Relaxed structures: P43212 SiO2(101) on Fm-3m MgSe(100)

1 cell of SiO2(101) on 6 of MgSe(100), with [010] along [011]; the film is strained by +2.5% and +1.3% in the plane and −1.4% along its normal. The learned potential PET-MAD placed the film on the substrate, for up to three pairs of terminations. DFT then relaxed up to 6 Å on each side of the interface, with the rest of the substrate held and the rest of the film rigid, and the same atoms of each slab alone.

The interface (42 Mg, 96 O, 42 Se and 48 Si atoms), relaxed in r2SCAN+rVV10:
228
Lattice="7.7089 0 0 0 11.5633 0 0 0 53.76" pbc="T T F"
Se 1.933 1.92 6.712
Se 5.788 1.92 6.712
Se 1.933 5.774 6.712
Se 5.788 5.774 6.712
Se 1.933 9.629 6.712
Se 5.788 9.629 6.712
Mg 0.005 3.851 6.925
Mg 3.86 3.851 6.925
Mg 0.005 7.705 6.925
Mg 3.86 7.705 6.925
Mg 0.005 11.559 6.925
Mg 3.86 11.559 6.925
Mg 1.928 1.928 9.449
Mg 5.783 1.928 9.449
Mg 1.928 5.783 9.449
Mg 5.783 5.783 9.449
Mg 1.928 9.637 9.449
Mg 5.783 9.637 9.449
Se 3.853 3.852 9.556
Se 7.707 3.852 9.556
Se 3.853 7.706 9.556
Se 7.707 7.706 9.556
Se 3.853 11.561 9.556
Se 7.707 11.561 9.556
Mg 0 0 12.243
Mg 3.854 0 12.243
Se 1.927 1.927 12.243
Se 5.782 1.927 12.243
Mg 0 3.854 12.243
Mg 3.854 3.854 12.243
Se 1.927 5.782 12.243
Se 5.782 5.782 12.243
Mg 0 7.709 12.243
Mg 3.854 7.709 12.243
Se 1.927 9.636 12.243
Se 5.782 9.636 12.243
Se 0 0 14.969
Se 3.854 0 14.969
Mg 1.927 1.927 14.969
Mg 5.782 1.927 14.969
Se 0 3.854 14.969
Se 3.854 3.854 14.969
Mg 1.927 5.782 14.969
Mg 5.782 5.782 14.969
Se 0 7.709 14.969
Se 3.854 7.709 14.969
Mg 1.927 9.636 14.969
Mg 5.782 9.636 14.969
Mg 0 0 17.695
Mg 3.854 0 17.695
Se 1.927 1.927 17.695
Se 5.782 1.927 17.695
Mg 0 3.854 17.695
Mg 3.854 3.854 17.695
Se 1.927 5.782 17.695
Se 5.782 5.782 17.695
Mg 0 7.709 17.695
Mg 3.854 7.709 17.695
Se 1.927 9.636 17.695
Se 5.782 9.636 17.695
Mg 2.003 5.773 20.286
Mg 1.942 9.647 20.259
Mg 1.825 1.921 20.445
Mg 5.847 1.911 20.428
Se 0.1 7.673 20.446
Se 0.025 11.518 20.357
Se 3.799 3.856 20.458
Se 7.681 3.949 20.455
Mg 5.669 5.803 20.539
Se 3.831 7.757 20.493
Se 3.868 11.483 20.463
Mg 5.86 9.629 20.637
Mg 3.786 0.337 23.003
Mg 7.622 7.414 22.992
Se 1.788 1.951 23.063
Se 5.69 2.001 23.063
Mg 3.786 3.813 23.22
Mg 7.552 3.866 23.217
Se 5.667 5.79 23.287
Se 6.585 9.655 23.395
Se 1.876 5.776 23.543
Mg 7.589 0.39 24.07
Se 2.996 9.967 24.439
Mg 4.948 8.11 24.689
O 0.284 3.821 25.504
O 3.059 3.752 25.499
Si 1.687 4.695 25.539
O 7.356 1.216 25.729
O 3.626 1.205 26.064
Si 7.078 2.623 26.343
O 5.495 3.098 26.296
Si 3.413 11.169 26.33
O 5.177 7.364 26.368
Si 3.934 2.742 26.503
O 1.732 5.807 26.676
O 4.731 10.604 27.067
O 2.048 10.974 27.162
O 1.609 8.375 27.512
O 7.27 10.088 27.591
O 7.544 2.722 27.874
Si 2.014 6.847 27.915
Si 5.07 7.191 27.93
Si 1.13 9.881 27.928
O 3.381 3.066 27.978
Si 5.767 10.091 28.215
O 3.55 6.741 28.362
O 6.12 6.104 28.57
O 5.378 8.608 28.703
O 1.041 6.348 29.083
Si 0.026 2.735 29.468
O 1.381 10.233 29.472
O 5.651 11.075 29.484
Si 3.087 2.76 29.551
Si 7.321 5.805 29.613
O 1.555 2.293 29.766
O 7.435 4.236 29.949
O 4.081 1.574 29.997
O 6.727 1.751 30.256
Si 5.433 0.794 30.428
O 3.328 4.109 30.394
O 7.118 6.507 31.032
Si 1.466 9.849 31.018
O 2.794 8.943 31.21
O 0.108 9.041 31.38
O 3.417 6.425 31.628
Si 3.328 4.833 31.846
O 5.306 8.284 31.79
Si 6.863 7.842 31.894
O 1.567 11.187 31.91
O 5.243 0.322 31.96
Si 3.743 7.946 32.053
O 4.665 4.329 32.605
O 1.97 4.489 32.656
O 1.379 1.954 33.098
O 7.18 3.786 33.247
Si 1.78 0.401 33.306
O 7.26 7.481 33.408
Si 4.895 0.589 33.509
Si 1.041 3.483 33.512
O 3.402 8.159 33.611
Si 5.632 3.669 33.717
O 3.327 0.284 33.777
O 5.233 2.116 33.927
O 5.825 11.144 34.362
O 0.812 11.301 34.414
Si 7.6 7.691 34.968
O 1.39 3.755 35.06
O 5.414 4.449 35.11
Si 3.011 7.8 35.127
O 1.454 7.357 35.235
Si 7.182 10.802 35.175
O 7.265 9.21 35.397
O 3.968 6.604 35.641
O 6.655 6.686 35.806
Si 5.321 5.789 36.001
O 3.266 9.138 35.983
Si 1.466 3.297 36.597
O 7.118 11.519 36.611
O 2.794 2.392 36.789
O 0.108 2.49 36.958
O 3.417 11.437 37.207
O 5.306 1.733 37.368
Si 3.328 9.845 37.424
Si 6.863 1.29 37.473
O 1.567 4.636 37.489
O 5.243 5.334 37.538
Si 3.743 1.395 37.632
O 4.665 9.341 38.184
O 1.97 9.501 38.235
O 1.379 6.966 38.676
O 7.18 8.798 38.826
Si 1.78 5.413 38.884
O 7.26 0.93 38.987
Si 4.895 5.601 39.087
Si 1.041 8.495 39.09
O 3.402 1.608 39.19
Si 5.632 8.681 39.295
O 3.327 5.296 39.356
O 5.233 7.128 39.506
O 5.825 4.593 39.941
O 0.812 4.749 39.993
Si 7.6 1.14 40.546
O 1.39 8.768 40.639
Si 3.011 1.248 40.705
O 5.414 9.461 40.688
O 1.454 0.806 40.814
Si 7.182 4.251 40.753
O 7.265 2.659 40.976
O 3.968 0.053 41.22
O 6.655 0.135 41.385
O 3.266 2.587 41.562
Si 5.321 10.801 41.58
O 2.907 7.16 41.946
Si 1.677 8.184 42.108
O 7.175 4.959 42.207
O 3.79 4.831 42.834
O 5.468 6.849 42.824
O 0.378 7.431 42.861
Si 3.559 3.239 42.992
Si 3.878 6.419 43.01
O 2.088 9.431 43.047
Si 6.954 6.285 43.062
O 5.333 10.367 43.141
O 4.982 2.607 43.419
O 1.856 0.438 43.66
O 7.553 2.119 43.844
O 2.352 2.99 44.018
Si 2.181 10.547 44.216
O 3.399 7.064 44.407
Si 1.331 1.788 44.541
Si 6.087 2.132 44.481
O 7.029 5.786 44.716
Si 5.104 10.771 44.68
O 5.624 0.671 45.047
O 3.575 10.487 45.021
O 1.009 10.067 45.292
O 6.04 9.675 45.526
O 6.057 3.232 45.695
Si 7.509 9.191 45.678
Si 5.95 4.789 45.939
O 4.472 5.302 45.965
O 1.874 5.817 45.989
Si 3.394 6.595 46.001
O 1.247 1.537 46.067
Si 0.341 6.186 46.091
O 0.037 7.778 46.296
O 7.039 5.333 47.029
O 3.621 7.664 47.057

The strained slab of P43212 SiO2(101) alone (96 O and 48 Si atoms), relaxed in r2SCAN+rVV10:
144
Lattice="7.7089 0 0 0 11.5633 0 0 0 35.84" pbc="T T F"
O 6.984 3.844 7.311
Si 5.965 2.62 7.515
O 4.441 3.142 7.468
O 1.771 3.054 7.583
O 6.294 1.157 7.749
O 3.165 0.913 8.13
Si 3.141 2.56 8.236
O 5.263 7.205 8.182
Si 0.59 3.936 8.284
O 1.182 5.424 8.46
O 1.733 10.303 8.603
Si 3.137 10.992 8.591
O 4.451 10.265 8.957
O 1.275 7.913 9.54
O 0.051 3.155 9.624
Si 4.9 6.867 9.634
O 7.009 9.711 9.563
Si 1.764 6.358 9.688
Si 0.868 9.443 9.744
O 3.196 2.975 9.778
O 3.345 6.284 9.902
Si 5.492 9.678 10.128
O 5.925 5.811 10.449
O 4.987 8.25 10.621
O 0.958 5.724 10.935
O 1.398 10.15 11.114
Si 7.632 2.696 11.195
O 5.336 10.776 11.308
Si 2.966 2.67 11.355
O 6.605 1.484 11.545
Si 7.138 5.536 11.462
O 1.425 2.234 11.621
O 3.935 1.424 11.709
O 7.074 3.989 11.977
Si 5.313 0.633 12.065
O 3.322 4.013 12.145
O 7.121 6.501 12.728
Si 1.47 9.844 12.714
O 2.797 8.938 12.906
O 0.112 9.036 13.075
O 3.42 6.42 13.324
Si 3.332 4.828 13.541
O 5.31 8.279 13.485
Si 6.867 7.837 13.589
O 1.571 11.182 13.606
O 5.247 0.317 13.655
Si 3.746 7.941 13.748
O 4.669 4.324 14.301
O 1.974 4.483 14.352
O 1.382 1.949 14.793
O 7.184 3.78 14.943
Si 1.784 0.396 15.001
O 7.264 7.476 15.104
Si 4.899 0.584 15.204
Si 1.044 3.478 15.207
O 3.406 8.154 15.307
Si 5.636 3.664 15.412
O 3.331 0.279 15.472
O 5.236 2.111 15.623
O 5.829 11.139 16.057
O 0.816 11.296 16.11
Si 7.603 7.686 16.663
O 1.393 3.75 16.756
O 5.417 4.444 16.805
Si 3.014 7.795 16.822
O 1.457 7.352 16.931
Si 7.186 10.797 16.87
O 7.269 9.205 17.092
O 3.971 6.599 17.336
O 6.659 6.681 17.502
Si 5.325 5.784 17.696
O 3.27 9.133 17.678
Si 1.47 3.292 18.292
O 7.121 11.514 18.306
O 2.797 2.387 18.485
O 0.112 2.485 18.654
O 3.42 11.432 18.902
O 5.31 1.728 19.064
Si 3.332 9.84 19.12
Si 6.867 1.285 19.168
O 1.571 4.63 19.185
O 5.247 5.329 19.234
Si 3.746 1.389 19.327
O 4.669 9.336 19.88
O 1.974 9.495 19.93
O 1.382 6.961 20.372
O 7.184 8.793 20.521
Si 1.784 5.408 20.58
O 7.264 0.924 20.683
Si 4.899 5.596 20.783
Si 1.044 8.49 20.786
O 3.406 1.603 20.885
Si 5.636 8.676 20.991
O 3.331 5.291 21.051
O 5.236 7.123 21.201
O 5.829 4.588 21.636
O 0.816 4.744 21.689
Si 7.603 1.135 22.242
O 1.393 8.762 22.334
Si 3.014 1.243 22.401
Si 7.186 4.246 22.449
O 5.417 9.456 22.384
O 1.457 0.801 22.509
O 7.269 2.653 22.671
O 3.971 0.048 22.915
O 6.659 0.129 23.08
O 3.27 2.582 23.257
Si 5.325 10.796 23.275
O 2.911 7.155 23.641
Si 1.681 8.179 23.803
O 7.178 4.954 23.903
O 3.793 4.826 24.529
O 5.472 6.844 24.519
O 0.382 7.426 24.557
Si 3.563 3.234 24.688
Si 3.882 6.414 24.706
O 2.091 9.426 24.742
Si 6.958 6.28 24.758
O 5.337 10.362 24.837
O 4.985 2.602 25.115
O 1.859 0.432 25.355
O 7.557 2.114 25.54
O 2.356 2.984 25.713
Si 2.184 10.542 25.911
O 3.403 7.059 26.103
Si 1.334 1.783 26.237
Si 6.091 2.127 26.176
O 7.032 5.781 26.412
Si 5.108 10.765 26.375
O 5.628 0.666 26.742
O 3.579 10.482 26.717
O 1.013 10.062 26.987
O 6.044 9.67 27.222
O 6.061 3.226 27.39
Si 7.513 9.185 27.374
Si 5.954 4.784 27.634
O 4.476 5.297 27.66
O 1.878 5.811 27.685
Si 3.397 6.589 27.696
O 1.251 1.532 27.762
Si 0.344 6.18 27.786
O 0.04 7.773 27.991
O 7.043 5.328 28.724
O 3.624 7.659 28.752
